Relaxed structures: amorphous SiO2/HfO2 with an oxide layer of 75% Mg and 25% Po

Each slab has the added oxide between SiO2 below and HfO2 above. Learned potentials melted, quenched and relaxed it. DFT then relaxed only its middle, for up to 12 steps.

A slab (Hf24Mg6O106Po2Si24), relaxed in r2SCAN:
162
Lattice="10.5 0 0 0 10.5 0 0 0 29" pbc="T T F"
O 2.996 5.014 5.327
O 5.366 3.873 5.728
O 5.246 6.572 5.667
Si 4.455 5.193 6.029
O 0.257 4.085 6.291
O 7.318 8.254 6.262
Si 1.819 4.564 6.394
O 7.016 1.911 6.466
O 10.146 8.079 6.616
O 3.101 0.407 6.848
Si 5.887 7.631 6.752
O 2.465 3.141 6.915
Si 5.922 2.995 6.987
O 4.772 8.794 7.005
O 1.563 6.036 7.058
Si 8.675 8.676 7.1
O 8.685 10.321 7.148
O 2.119 8.527 7.434
Si 8.118 1.306 7.5
Si 0.922 7.451 7.497
Si 3.167 1.871 7.596
O 9.255 2.443 7.611
Si 3.418 9.474 7.581
O 4.739 2.2 7.744
Si 10.026 3.853 7.744
O 4.248 5.209 7.687
O 6.521 4.073 8.078
O 9.201 5.213 8.145
O 6.17 6.789 8.125
O 8.483 7.932 8.525
Si 5.619 5.339 8.598
O 7.323 1.287 8.915
O 0.644 3.569 8.898
Si 9.276 6.598 9.044
O 0.328 7.123 8.99
O 2.486 1.594 9.051
O 3.622 9.763 9.183
Si 2.982 0.456 10.107
O 5.257 5.275 10.15
O 8.983 2.92 10.258
Si 7.927 1.729 10.382
Si 0.088 3.322 10.446
O 8.46 6.207 10.358
O 1.814 10.168 10.902
O 4.193 1.009 11.046
O 8.745 0.509 11.17
O 6.637 2.085 11.336
O 0.934 2.307 11.261
O 10.461 4.692 11.376
Po 2.553 7.965 11.46
O 8.419 8.462 11.647
Si 5.181 5.695 11.729
Si 7.954 6.931 11.709
Si 5.517 0.977 11.943
O 6.366 6.818 11.896
O 6.391 10.098 11.923
Mg 0.645 0.682 12.063
O 3.708 6.214 12.199
Si 7.983 9.913 12.15
O 0.974 7.772 12.602
O 3.759 8.994 12.57
Si 9.606 4.787 12.74
O 5.415 4.492 12.752
O 8.794 6.182 12.87
O 8.63 3.544 13.136
Mg 6.618 3.128 13.392
O 5.361 1.47 13.455
O 8.589 10.099 13.634
O 0.916 0.245 13.867
O 0.008 4.761 14.137
Mg 3.931 4.852 14.128
Mg 0.433 8.856 14.072
Mg 3.84 9.362 14.394
O 2.431 3.647 14.62
O 7.528 1.969 15.143
Si 1.354 4.666 15.122
O 2.206 6.087 15.15
O 3.374 0.612 15.241
O 5.278 3.408 15.188
O 7.44 4.837 15.175
O 2.147 8.706 15.222
Hf 8.961 3.557 15.302
O 5.54 9.595 15.304
Hf 8.674 0.328 15.524
Hf 5.153 1.382 15.619
O 10.147 1.882 15.641
O 5.002 5.924 15.733
Hf 1.465 0.498 15.759
Si 6.019 4.678 15.893
O 10.338 9.625 15.893
Si 2.078 7.39 16.151
O 0.465 4.384 16.493
O 7.877 9.195 16.461
Si 6.283 9.309 16.718
O 0.595 7.091 16.786
O 6.127 0.386 17.271
O 1.599 1.842 17.326
O 8.633 3.623 17.314
O 3.184 7.581 17.324
O 4.282 1.977 17.377
O 6.116 4.535 17.513
O 9.217 0.731 17.678
O 5.79 8.163 17.733
O 3.177 5.017 17.811
Hf 10.269 2.56 17.892
Hf 4.874 6.247 17.939
Po 10.113 8.916 17.996
O 1.46 9.677 18.011
Hf 2.89 3.175 18.285
Hf 0.57 5.632 18.375
O 1.033 3.761 18.989
O 9.268 5.629 19.049
Hf 5.084 1.061 19.09
Hf 7.576 4.401 19.091
O 6.652 2.414 19.231
O 6.515 6.124 19.325
O 0.971 7.33 19.312
Hf 2.727 8.354 19.278
Hf 8.05 0.9 19.382
O 6.549 10.133 19.649
O 9.199 2.687 19.679
O 4.01 6.851 19.681
O 3.899 9.944 19.688
O 3.995 2.664 19.8
Mg 6.479 8.115 19.834
O 9.392 9.851 19.795
O 2.677 1.13 21.418
O 7.928 1.131 21.408
O 2.678 4.609 21.417
O 7.929 4.608 21.409
O 2.691 8.119 21.413
O 7.942 8.119 21.404
O 5.206 1.121 21.613
O 10.458 1.121 21.614
O 5.207 4.614 21.613
O 10.459 4.614 21.615
O 5.217 8.118 21.601
O 10.469 8.117 21.605
Hf 4.09 2.868 21.904
Hf 9.342 2.867 21.898
Hf 4.102 6.367 21.895
Hf 9.355 6.365 21.891
Hf 4.102 9.868 21.897
Hf 9.354 9.868 21.889
Hf 1.432 1.119 23.005
Hf 6.685 1.12 22.996
Hf 1.434 4.614 23.004
Hf 6.685 4.614 22.997
Hf 1.44 8.116 22.998
Hf 6.692 8.117 22.989
O 0.284 2.867 23.427
O 2.728 2.87 23.386
O 5.537 2.869 23.426
O 7.979 2.869 23.377
O 0.295 6.37 23.422
O 2.736 6.366 23.368
O 5.547 6.372 23.418
O 7.987 6.366 23.359
O 0.294 9.864 23.42
O 2.736 9.87 23.369
O 5.548 9.865 23.419
O 7.987 9.871 23.358

A slab (Hf24Mg6O106Po2Si24), relaxed in r2SCAN:
162
Lattice="10.5 0 0 0 10.5 0 0 0 29" pbc="T T F"
O 10.183 8.895 5.442
O 0.717 1.18 5.665
O 9.416 6.224 5.713
O 10.373 3.712 5.791
O 7.665 4.291 6.062
Si 0.645 10.102 6.137
O 4.187 0.811 6.16
O 5.076 3.48 6.205
Si 9.2 7.764 6.208
O 2.51 2.918 6.342
O 7.568 8.087 6.261
O 2.205 9.547 6.293
Si 9.216 4.729 6.367
Si 0.905 2.618 6.467
O 4.89 8.663 6.615
Si 3.995 2.358 6.734
Si 6.223 4.49 6.81
O 5.842 6.102 6.772
Si 3.746 9.859 6.833
Si 6.169 7.696 7.07
O 10.27 10.38 7.47
O 9.73 7.758 7.743
O 9.373 4.705 7.997
O 0.59 2.769 8.088
O 6.368 3.982 8.338
O 4.166 2.169 8.354
Si 9.988 9.17 8.484
O 3.679 10.112 8.453
O 6.127 0.39 8.635
O 6.428 7.874 8.694
Si 10.389 3.931 9.009
Si 4.596 0.791 9.116
O 0.977 9.071 9.104
O 8.571 9.499 9.161
O 1.063 4.822 9.668
Si 7.359 10.472 9.71
Si 6.042 4.236 9.891
O 9.438 3.462 10.199
O 6.782 5.619 10.156
Si 6.717 7.201 10.16
O 8.237 1.208 10.27
O 4.529 4.375 10.477
O 1.948 7.146 10.534
O 4.508 1.071 10.632
Si 1.317 8.627 10.608
O 6.738 3.119 10.866
Si 8.337 2.628 11.007
Si 1.32 5.738 10.964
O 8.127 7.467 10.985
O 5.383 7.706 10.968
O 6.718 9.877 11.133
O 2.318 9.648 11.294
O 10.43 8.553 11.464
O 10.374 5.97 11.727
Si 9.456 7.339 11.927
Si 3.893 4.43 11.969
O 2.426 5.102 11.962
Si 5.682 8.913 12.011
Mg 5.439 1.666 12.112
O 3.611 2.868 12.428
O 8.681 2.768 12.546
O 4.555 9.963 12.55
Si 2.948 9.861 12.758
O 4.96 5.068 13.031
O 2.34 0.735 13.323
O 0.99 2.994 13.318
O 6.216 8.208 13.335
Si 2.441 2.322 13.501
O 9.076 7.458 13.493
O 8.345 0.296 13.714
O 2.601 8.574 13.66
Mg 7.85 9.012 13.822
O 6.318 2.114 13.876
Po 9.822 3.965 14.028
Si 7.754 1.492 14.537
Po 5.325 6.01 14.839
O 3.138 2.755 14.884
O 3.207 6.282 14.865
Si 2.368 7.725 15.029
O 8.833 2.622 15.12
O 4.333 0.282 15.229
O 0.806 7.452 15.222
Hf 5.03 2.054 15.509
O 0.422 4.638 15.693
O 7.897 5.671 15.657
Hf 9.366 7.23 15.69
O 7.876 8.596 15.689
Mg 2.534 4.467 15.814
O 4.825 4.378 15.943
O 7.067 1.005 15.981
O 3.032 8.471 16.284
Hf 4.059 10.033 17.041
O 9.712 8.697 17.248
Hf 7.882 9.902 17.216
O 1.97 3.24 17.304
O 4.859 1.536 17.398
O 9.565 6.237 17.533
O 5.9 6.463 17.495
O 9.425 0.738 17.591
O 2.417 5.731 17.566
O 5.9 9.393 17.646
O 2.338 0.378 17.74
Hf 7.663 5.175 17.682
Mg 0.516 10.108 17.741
Hf 0.541 4.61 17.892
O 9.101 3.712 18.019
Mg 4.569 4.902 18.108
O 6.358 3.798 18.233
O 3.842 8.617 18.88
Hf 2.381 2.228 18.957
Hf 2.469 7.055 19.034
Hf 5.867 7.778 19.006
O 1.021 8.577 19.047
O 7.828 8.716 18.999
Hf 9.46 2.031 19.096
Hf 5.636 2.179 19.147
Hf 9.576 7.61 19.068
O 3.992 3.399 19.257
O 0.662 3.3 19.412
O 7.554 1.278 19.505
O 7.735 6.211 19.477
Mg 2.466 9.908 19.514
O 0.701 0.779 19.623
O 0.628 6.071 19.553
O 4.268 6.226 19.609
O 4.022 0.803 19.68
O 2.396 2.143 21.239
O 5.895 2.141 21.24
O 9.402 2.145 21.241
O 2.394 7.393 21.238
O 5.899 7.389 21.236
O 9.406 7.395 21.239
O 2.392 4.865 21.436
O 5.895 4.863 21.433
O 9.396 4.866 21.433
O 2.397 10.116 21.439
O 5.896 10.113 21.433
O 9.398 10.116 21.438
Hf 0.647 0.731 21.726
Hf 4.145 0.729 21.724
Hf 7.645 0.728 21.725
Hf 0.645 5.982 21.722
Hf 4.143 5.978 21.718
Hf 7.644 5.978 21.72
Hf 2.392 3.393 22.825
Hf 5.892 3.391 22.824
Hf 9.395 3.395 22.825
Hf 2.396 8.642 22.825
Hf 5.896 8.639 22.823
Hf 9.399 8.644 22.827
O 0.645 2.101 23.198
O 4.144 2.096 23.198
O 7.641 2.096 23.196
O 4.144 4.537 23.246
O 7.644 4.539 23.247
O 0.646 7.349 23.198
O 4.147 7.344 23.191
O 7.646 7.346 23.192
O 4.148 9.786 23.25
O 0.641 4.543 23.251
O 0.648 9.791 23.255
O 7.644 9.788 23.25

A slab (Hf24Mg6O106Po2Si24), relaxed in r2SCAN:
162
Lattice="10.5 0 0 0 10.5 0 0 0 28" pbc="T T F"
O 1.71 0.561 5.124
O 2.025 3.406 5.251
O 2.77 6.049 5.514
O 9.518 6.581 5.504
O 8.828 3.955 5.562
O 4.935 7.755 5.627
O 2.35 8.626 5.632
O 10.242 9.147 5.598
Si 1.447 2 5.845
O 10.325 1.927 5.967
Si 1.227 9.735 5.967
O 7.623 1.511 6.072
Si 3.375 7.465 6.082
Si 2.111 4.739 6.227
O 7.717 8.217 6.178
Si 8.882 2.516 6.339
Si 9.522 5.212 6.346
Si 9.323 7.994 6.286
Si 6.15 8.318 6.598
O 0.576 4.932 6.726
O 5.924 9.937 6.691
Si 6.875 0.625 7.238
O 2.175 1.933 7.302
O 3.033 4.495 7.523
O 1.116 10.161 7.557
O 8.635 5.38 7.714
O 3.365 7.484 7.707
O 9.944 7.774 7.792
O 8.842 2.826 7.937
O 5.944 7.46 7.978
O 8.086 10.448 8.084
O 5.98 1.523 8.231
Si 1.67 0.915 8.454
Si 8.258 4.146 8.689
Si 4.543 7.228 8.797
O 6.67 3.954 8.912
Si 3.491 4.685 9.044
O 2.924 0.186 9.239
Si 5.655 2.738 9.241
O 4.109 3.216 9.331
O 4.72 5.722 9.258
Si 10.454 7.971 9.311
O 0.592 1.401 9.503
O 1.48 8.454 9.59
O 0.645 3.797 9.727
Si 8.376 10.286 9.712
O 2.415 5.494 9.928
O 4.145 8.324 9.947
O 10.422 6.483 9.979
O 9.48 9.1 9.955
Si 2.8 9.263 10.005
O 8.841 3.781 10.191
O 8.825 1.28 10.316
Si 10.113 2.554 10.294
Si 0.89 5.233 10.393
O 7.074 9.969 10.618
O 5.783 2.196 10.796
O 2.641 9.7 11.582
Mg 7.336 1.289 11.66
O 0.149 2.424 11.886
O 4.77 4.363 11.997
O 0.972 5.213 12.031
Si 4.907 2.817 12.106
Mg 6.84 9.083 12.414
Mg 1.437 1.058 12.618
O 3.525 2.037 12.588
O 8.207 0.016 12.893
Si 3.429 9.329 12.971
O 9.056 5.699 13.121
Mg 5.087 5.83 13.144
O 6.744 7.141 13.085
O 4.983 9.881 13.118
O 5.988 2.031 13.197
O 3.36 7.779 13.334
Po 10.463 4.288 13.483
O 8.589 2.616 13.75
Si 7.638 6.042 13.902
O 2.654 10.457 13.912
Si 8.885 0.985 13.986
O 6.742 4.708 14.018
O 10.483 0.696 14.188
Hf 4.365 1.096 14.271
O 4.032 5.673 14.761
O 0.87 5.723 14.886
Hf 6.889 2.905 15.102
Hf 2.561 7.014 15.091
O 1.029 8.413 15.068
O 7.86 0.84 15.246
O 4.834 2.877 15.177
O 8.105 6.511 15.389
Mg 9.911 7.345 15.413
O 4.169 0.404 16.145
Po 0.768 10.217 16.151
O 3.61 8.353 16.349
Hf 4.154 4.434 16.359
O 9.497 9.192 16.477
O 2.553 3.302 16.58
O 6.466 4.388 16.635
O 9.604 3.938 16.679
O 6.626 1.848 16.949
O 6.205 9.29 16.865
Si 4.573 9.573 16.913
Mg 0.92 4.992 16.973
O 2.66 6.088 16.984
O 9.819 1.151 17.115
O 9.955 6.539 17.218
Hf 7.984 0.263 17.284
Hf 8.235 5.287 17.272
O 1.214 9.037 17.918
O 4.46 4.031 18.313
Hf 2.884 7.646 18.431
Hf 9.887 2.719 18.477
Hf 9.984 8.067 18.486
O 4.341 9.297 18.505
Hf 2.711 2.69 18.567
Hf 6.195 2.923 18.57
O 1.012 3.929 18.631
Hf 6.342 8.134 18.658
O 8.131 9.198 18.664
O 8.083 3.944 18.759
O 7.787 6.68 18.768
O 4.712 6.817 18.946
O 1.163 1.434 18.976
O 8.034 1.405 18.999
O 4.566 1.632 19.028
O 1.113 6.869 19.104
O 2.828 2.656 20.645
O 9.822 2.66 20.639
O 2.836 7.904 20.64
O 6.343 7.911 20.644
O 9.827 7.906 20.635
O 6.328 2.663 20.65
O 2.835 0.129 20.832
O 6.333 0.133 20.839
O 9.829 0.132 20.829
O 2.833 5.377 20.841
O 6.332 5.384 20.847
O 9.832 5.377 20.837
Hf 1.081 1.244 21.118
Hf 4.583 1.247 21.13
Hf 8.081 1.251 21.124
Hf 1.082 6.49 21.122
Hf 4.583 6.495 21.129
Hf 8.085 6.499 21.126
Hf 2.829 3.906 22.232
Hf 6.33 3.913 22.237
Hf 9.828 3.907 22.228
Hf 2.834 9.158 22.223
Hf 6.338 9.161 22.229
Hf 9.833 9.16 22.219
O 1.073 2.61 22.593
O 4.576 2.613 22.606
O 8.081 2.618 22.602
O 1.082 7.863 22.588
O 4.588 7.864 22.599
O 8.092 7.867 22.601
O 1.084 10.304 22.643
O 1.08 5.054 22.656
O 4.577 5.056 22.661
O 8.082 5.061 22.657
O 4.583 10.304 22.653
O 8.086 10.311 22.65

A slab (Hf24Mg6O106Po2Si24), relaxed in r2SCAN:
162
Lattice="10.5 0 0 0 10.5 0 0 0 29" pbc="T T F"
O 8.546 9.016 5.424
O 9.991 1.163 5.621
O 8.214 6.169 5.654
O 1.482 3.083 6.049
O 9.409 3.753 6.066
O 6.736 4.058 6.25
Si 7.879 7.685 6.187
Si 9.007 10.452 6.175
O 2.165 5.665 6.333
O 6.249 7.796 6.343
O 7.59 0.715 6.392
Si 10.462 2.546 6.41
Si 8.198 4.75 6.497
O 3.49 7.952 6.636
O 4.088 3.887 6.67
Si 2.477 4.132 6.817
O 5.176 10.099 6.859
Si 4.969 8.501 7.081
Si 2.273 7.023 7.231
Si 5.566 3.624 7.298
O 0.841 7.789 7.28
Si 6.334 0.602 7.411
O 9.816 9.944 7.5
O 5.664 2.043 7.611
O 8.616 7.689 7.625
O 10.492 2.224 7.993
Si 10.016 8.405 8.001
O 8.33 4.993 8.113
O 2.137 4.033 8.402
O 5.89 4.426 8.697
O 4.992 8.235 8.669
O 6.987 0.029 8.776
O 2.608 6.528 8.756
Si 9.883 3.172 9.381
Si 7.31 4.896 9.377
Si 1.852 5.165 9.473
O 10.146 8.129 9.574
O 0.268 4.58 9.725
O 8.301 3.529 9.84
Si 5.099 8.767 10.225
O 10.148 1.932 10.419
O 4.985 10.45 10.364
Si 6.655 10.474 10.354
O 7.207 5.891 10.59
O 6.694 8.857 10.679
O 2.676 4.975 10.822
Si 9.879 8.432 11.14
O 7.568 1.003 11.213
O 9.616 10.023 11.191
O 4.183 8.035 11.312
Si 9.216 1.049 11.459
O 8.694 7.591 11.869
O 0.75 8.006 11.87
Si 7.979 6.138 12.049
Po 1.77 2.169 12.403
O 3.734 3.22 12.427
Si 3.055 4.745 12.385
O 9.121 5.068 12.424
O 9.653 1.79 12.836
O 3.461 6.191 12.921
Si 3.87 7.774 12.907
O 1.593 4.215 13.037
O 6.81 6.052 13.169
Mg 8.688 3.392 13.454
Si 0.969 8.48 13.452
O 2.61 8.6 13.477
Mg 0.165 5.452 13.657
O 0.136 9.787 13.723
O 2.304 1.004 13.803
O 5.098 8.208 13.87
Mg 5.127 2.556 14.01
O 6.874 3.52 13.981
O 5.252 0.344 14.144
O 0.384 7.23 14.331
Si 6.322 5.029 14.421
O 4.747 4.697 14.513
O 9.8 4.133 14.834
Si 5.678 9.426 14.823
Mg 0.214 0.259 15.386
O 3.938 2.317 15.522
O 7.112 8.989 15.462
Hf 3.411 0.469 15.619
Po 8.982 7.678 15.724
O 1.588 4.891 15.814
O 6.914 5.689 15.768
O 0.848 2.183 15.895
Si 0.414 3.753 15.901
O 1.815 9.742 15.996
Mg 3.623 4.143 16.058
O 4.894 9.67 16.288
O 9.669 9.375 16.378
O 10.455 7.153 17.331
O 10.47 3.908 17.5
O 5.078 4.173 17.456
O 2.916 0.869 17.583
O 7.92 7.461 17.566
O 2.487 7.326 17.718
O 5.377 7.347 17.699
O 7.501 0.443 17.784
O 7.72 3.878 17.789
Hf 6.463 5.565 17.836
Hf 1.119 8.998 17.75
Hf 6.539 9.1 17.771
O 0.217 0.428 17.875
O 2.529 3.861 17.852
Hf 1.336 5.632 17.989
Hf 1.25 2.131 18.122
Mg 6.663 2.252 18.136
O 5.038 9.372 19.113
Hf 9.043 0.396 19.185
O 5.026 2.098 19.181
Hf 4.005 3.917 19.238
Hf 9.052 3.891 19.24
Hf 3.939 7.425 19.156
Hf 3.849 0.476 19.307
Hf 9.138 7.333 19.262
O 10.216 9.011 19.305
O 10.323 5.626 19.384
O 10.247 2.229 19.452
O 5.05 5.653 19.494
O 2.468 9.227 19.514
O 7.739 5.715 19.625
O 7.701 9.072 19.607
O 2.528 5.677 19.662
O 2.475 2.117 19.758
O 7.811 2.143 19.753
O 3.631 0.404 21.332
O 8.883 0.406 21.341
O 3.63 3.908 21.334
O 8.88 3.909 21.341
O 3.632 7.406 21.332
O 8.883 7.405 21.339
O 1.104 0.411 21.532
O 6.356 0.413 21.531
O 1.102 3.911 21.529
O 6.355 3.912 21.532
O 1.105 7.41 21.531
O 6.356 7.412 21.533
Hf 2.218 2.162 21.816
Hf 7.47 2.162 21.823
Hf 2.219 5.661 21.817
Hf 7.47 5.662 21.825
Hf 2.22 9.161 21.817
Hf 7.471 9.162 21.824
Hf 4.883 0.41 22.917
Hf 10.135 0.41 22.924
Hf 4.883 3.91 22.918
Hf 10.135 3.91 22.923
Hf 4.883 7.411 22.919
Hf 10.135 7.41 22.923
O 0.781 2.162 23.345
O 3.588 2.159 23.287
O 6.029 2.161 23.345
O 8.839 2.162 23.296
O 0.783 5.66 23.343
O 3.59 5.662 23.288
O 6.03 5.66 23.346
O 8.84 5.662 23.299
O 0.782 9.162 23.343
O 3.59 9.158 23.29
O 6.029 9.163 23.345
O 8.841 9.158 23.298

A slab (Hf24Mg6O106Po2Si24), relaxed in r2SCAN:
162
Lattice="10.5 0 0 0 10.5 0 0 0 29" pbc="T T F"
O 1.194 2.421 5.391
O 9.444 0.815 5.75
O 3.773 2.955 5.816
O 1.853 4.984 5.774
O 1.628 7.661 5.869
O 5.391 8.342 6.025
O 7.312 9.922 6.05
Si 2.246 3.444 6.109
O 3.962 6.274 6.095
O 5.031 0.62 6.165
Si 0.433 1.247 6.213
O 1.341 10.381 6.17
O 9.752 8.802 6.339
Si 2.404 6.354 6.464
O 6.418 5.698 6.596
Si 0.856 8.887 6.607
Si 5.823 9.786 6.638
Si 8.786 10.09 6.602
Si 4.861 2.137 6.723
O 6.269 3.005 6.735
Si 5.295 6.881 6.739
Si 6.443 4.4 7.588
O 0.125 1.775 7.716
O 2.088 3.343 7.708
O 2.34 6.485 8.093
O 1.108 8.76 8.205
O 8.699 10.322 8.218
O 4.353 1.982 8.274
O 5.27 7.155 8.34
O 5.719 9.681 8.267
O 5.158 4.375 8.584
O 7.704 4.504 8.619
Si 0.986 2.712 8.696
Si 1.553 7.498 9.106
Si 5.941 8.342 9.196
O 0.121 3.906 9.343
Si 4.503 3.141 9.373
O 7.565 8.33 9.438
Si 8.212 9.815 9.636
O 0.37 6.594 9.739
O 1.573 1.656 9.812
O 3.181 3.775 10.033
O 7.185 0.456 10.18
Si 7.742 4.503 10.301
O 2.429 8.067 10.317
Si 0.142 5.139 10.402
O 5.334 2.403 10.554
O 5.266 8.659 10.609
O 9.459 9.712 10.642
O 7.838 2.95 10.826
O 6.422 5.228 10.95
O 9.097 5.19 10.902
Si 6.761 1.77 11.037
Si 1.808 1.228 11.335
O 1.347 4.848 11.502
Si 2.778 4.041 11.572
O 2.776 10.374 11.584
Si 2.267 8.756 11.751
Mg 5.229 10.077 11.864
O 0.408 0.871 12.078
O 2.475 2.497 12.14
Si 10.074 9.939 12.109
O 4.047 4.728 12.29
O 0.741 8.815 12.276
Si 5.644 5.243 12.419
O 6.445 1.101 12.468
O 3.035 7.877 12.848
O 5.466 6.789 12.972
O 9.015 9.887 13.288
O 6.543 4.443 13.43
Si 4.436 7.83 13.676
O 4.904 9.393 13.673
Mg 7.587 0.595 13.983
Po 2.01 1.429 14.617
O 0.751 2.999 14.756
Po 8.198 7.971 14.772
O 8.441 1.987 14.934
Mg 7.331 3.64 14.948
O 3.516 2.747 14.995
O 7.054 9.577 15.093
O 4.367 7.551 15.278
O 5.542 1.151 15.778
O 3.214 0.077 15.893
Hf 5.058 9.636 15.908
O 5.651 3.881 16.019
O 6.944 7.025 16.041
Si 4.732 2.537 16.093
Hf 9.888 2.499 16.143
O 0.851 0.805 16.244
Mg 5.335 5.888 16.222
O 8.668 4.126 16.436
O 9.2 8.232 16.421
O 3.861 2.52 17.521
Hf 2.304 0.148 17.737
O 1.062 2.826 17.716
O 3.972 5.793 17.722
O 3.768 9.019 17.677
O 6.254 9.375 17.669
O 1.235 8.968 17.872
O 9.061 1.88 18.034
O 1.399 5.755 17.95
Hf 7.779 7.759 18
O 6.486 2.266 18.061
O 6.77 5.723 18.091
Mg 7.51 0.551 18.242
Hf 7.725 3.875 18.226
Hf 2.529 4.136 18.24
Hf 2.543 7.378 18.318
O 8.645 9.574 18.742
O 9.367 7.193 19.029
O 3.79 0.526 19.237
Hf 5.054 2.213 19.431
Hf 10.498 2.44 19.389
O 9.282 4.097 19.408
Hf 10.378 8.996 19.413
Hf 5.071 9.28 19.404
Mg 0.025 5.698 19.534
Hf 5.239 5.75 19.455
O 0.896 0.494 19.564
O 3.987 4.025 19.637
O 3.981 7.461 19.72
O 6.5 7.644 19.784
O 6.322 0.459 19.921
O 1.357 3.941 19.93
O 6.456 3.99 19.946
O 1.3 7.495 19.943
O 0.042 2.248 21.546
O 5.292 2.247 21.548
O 0.04 5.75 21.545
O 5.29 5.75 21.547
O 0.041 9.25 21.545
O 5.29 9.247 21.545
O 2.57 2.241 21.742
O 7.819 2.242 21.743
O 2.569 5.739 21.742
O 7.82 5.74 21.744
O 2.569 9.241 21.742
O 7.819 9.241 21.741
Hf 1.456 0.491 22.031
Hf 6.706 0.49 22.03
Hf 1.457 3.991 22.03
Hf 6.707 3.992 22.032
Hf 1.457 7.491 22.028
Hf 6.706 7.491 22.03
Hf 4.042 2.24 23.132
Hf 9.293 2.241 23.132
Hf 4.042 5.74 23.131
Hf 9.293 5.741 23.13
Hf 4.042 9.239 23.13
Hf 9.292 9.241 23.131
O 0.088 0.496 23.504
O 5.338 0.492 23.502
O 0.088 3.996 23.5
O 5.337 3.995 23.503
O 0.088 7.496 23.501
O 5.337 7.495 23.503
O 2.897 0.49 23.556
O 8.147 0.491 23.555
O 2.896 3.989 23.557
O 8.147 3.991 23.559
O 2.897 7.489 23.554
O 8.148 7.491 23.556

A slab (Hf24Mg6O106Po2Si24), relaxed in r2SCAN:
162
Lattice="10.5 0 0 0 10.5 0 0 0 28" pbc="T T F"
O 4.05 3.231 5.019
O 6.595 4.036 5.092
O 1.349 4.02 5.272
O 7.47 6.649 5.283
O 6.12 1.372 5.429
O 5.039 7.69 5.438
O 3.249 5.728 5.502
Si 5.555 2.891 5.604
O 6.96 9.418 5.639
O 9.084 4.483 5.691
Si 2.902 4.169 5.752
Si 7.578 5.099 5.856
Si 6.583 7.89 5.919
O 8.576 0.774 6.111
Si 0.034 3.964 6.256
Si 3.808 7.034 6.266
Si 7.029 0.372 6.365
O 2.605 8.134 6.376
O 0.008 2.388 6.644
O 0.534 10.145 6.608
Si 9.966 0.881 6.921
O 5.448 2.96 7.211
O 2.979 3.756 7.343
Si 1.488 8.949 7.262
O 0.316 5.029 7.448
O 6.995 5.216 7.392
O 6.71 7.757 7.543
O 4.504 6.445 7.64
O 0.514 7.755 7.818
O 6.599 0.377 7.99
Si 6.077 6.374 8.11
Si 4.164 3.02 8.168
O 2.411 9.719 8.348
O 9.461 0.794 8.45
Si 0.559 6.25 8.459
O 3.743 1.508 8.576
Si 2.644 0.52 9.258
O 1.926 6.155 9.329
O 9.779 5.987 9.436
Si 6.581 10.24 9.485
O 1.293 1.423 9.591
O 4.516 3.62 9.63
Si 10.134 1.674 9.715
O 10.145 3.313 9.732
O 6.074 6.425 9.699
O 5.536 9.04 9.876
O 7.983 9.909 10.168
Si 9.332 4.671 10.329
O 6.437 1.169 10.394
O 7.808 4.3 10.378
Mg 2.813 3.23 10.608
Mg 6.332 3.164 10.613
Si 5.404 7.58 10.641
O 3.239 0.148 10.688
Si 2.529 6.308 10.847
O 3.814 7.265 10.768
O 9.401 1.195 11.08
Si 7.806 0.679 11.354
O 2.61 4.86 11.508
O 9.979 5.108 11.786
O 1.474 7.046 11.888
O 6.102 7.347 12.08
Si 2.978 0.674 12.219
O 2.876 2.289 12.26
O 7.465 2.149 12.377
O 7.246 10.107 12.472
Si 0.374 6.05 12.741
O 1.628 10.469 12.742
O 4.263 0.137 13.031
Mg 1.204 8.69 13.264
O 10.204 7.372 13.428
Mg 2.649 4.018 13.535
O 4.294 5.243 13.73
Si 7.994 2.285 13.921
O 0.982 5.16 13.937
Po 5.615 6.635 13.97
O 4.278 8.14 13.961
O 9.458 2.974 14.132
Si 7.338 10.031 14.06
O 8.402 0.728 14.374
Si 4.42 9.733 14.361
Po 0.42 1.212 14.534
O 7.925 8.663 14.578
O 5.92 10.155 14.876
O 1.912 2.553 15.01
O 6.936 2.759 15.01
O 0.569 9.449 15.101
Mg 9.856 4.508 15.287
O 8.569 6.024 15.327
Hf 9.496 7.741 15.319
O 3.22 9.931 15.36
O 0.117 1.397 16.536
O 0.556 7.467 16.738
O 5.932 7.539 16.741
Hf 1.946 9.347 16.846
O 0.605 4.416 16.86
Hf 7.162 2.646 17.046
O 8.548 4.147 16.98
O 3.137 4.33 17.014
O 5.995 4.428 16.975
O 3.087 7.641 16.972
O 7.973 0.753 17.1
O 8.488 7.929 17.116
Hf 1.833 2.648 17.223
O 2.658 0.793 17.291
Hf 7.197 6.041 17.276
Hf 1.889 5.977 17.433
Mg 7.167 9.42 17.352
O 5.492 2.253 18.128
O 0.36 9.646 18.186
O 5.49 9.675 18.268
Hf 9.544 0.806 18.407
Hf 4.588 7.785 18.397
Hf 4.569 4.284 18.461
Hf 4.213 0.706 18.576
Hf 9.801 4.259 18.559
Hf 9.848 7.875 18.578
O 0.408 2.527 18.694
O 5.707 6.075 18.796
O 8.34 2.576 18.946
O 8.434 6.022 18.916
O 0.48 6.052 18.865
O 3.075 9.389 18.927
O 3.143 2.637 18.979
O 3.198 6.001 18.974
O 8.467 9.54 19.037
O 4.306 0.786 20.628
O 9.555 0.787 20.621
O 4.303 4.283 20.628
O 9.553 4.284 20.623
O 4.301 7.781 20.622
O 9.551 7.782 20.617
O 1.776 0.786 20.822
O 7.023 0.782 20.818
O 1.773 4.284 20.822
O 7.022 4.281 20.821
O 1.77 7.784 20.811
O 7.021 7.783 20.811
Hf 2.89 2.535 21.112
Hf 8.139 2.533 21.105
Hf 2.887 6.035 21.106
Hf 8.137 6.033 21.1
Hf 2.887 9.533 21.104
Hf 8.137 9.532 21.098
Hf 0.301 0.782 22.209
Hf 5.552 0.78 22.213
Hf 0.298 4.284 22.211
Hf 5.551 4.282 22.214
Hf 0.298 7.783 22.203
Hf 5.55 7.781 22.206
O 1.444 2.534 22.636
O 4.253 2.536 22.592
O 6.696 2.53 22.632
O 9.502 2.535 22.583
O 1.443 6.036 22.63
O 4.251 6.036 22.584
O 6.695 6.034 22.628
O 9.5 6.038 22.579
O 1.445 9.53 22.628
O 4.253 9.531 22.578
O 6.697 9.529 22.628
O 9.502 9.534 22.573
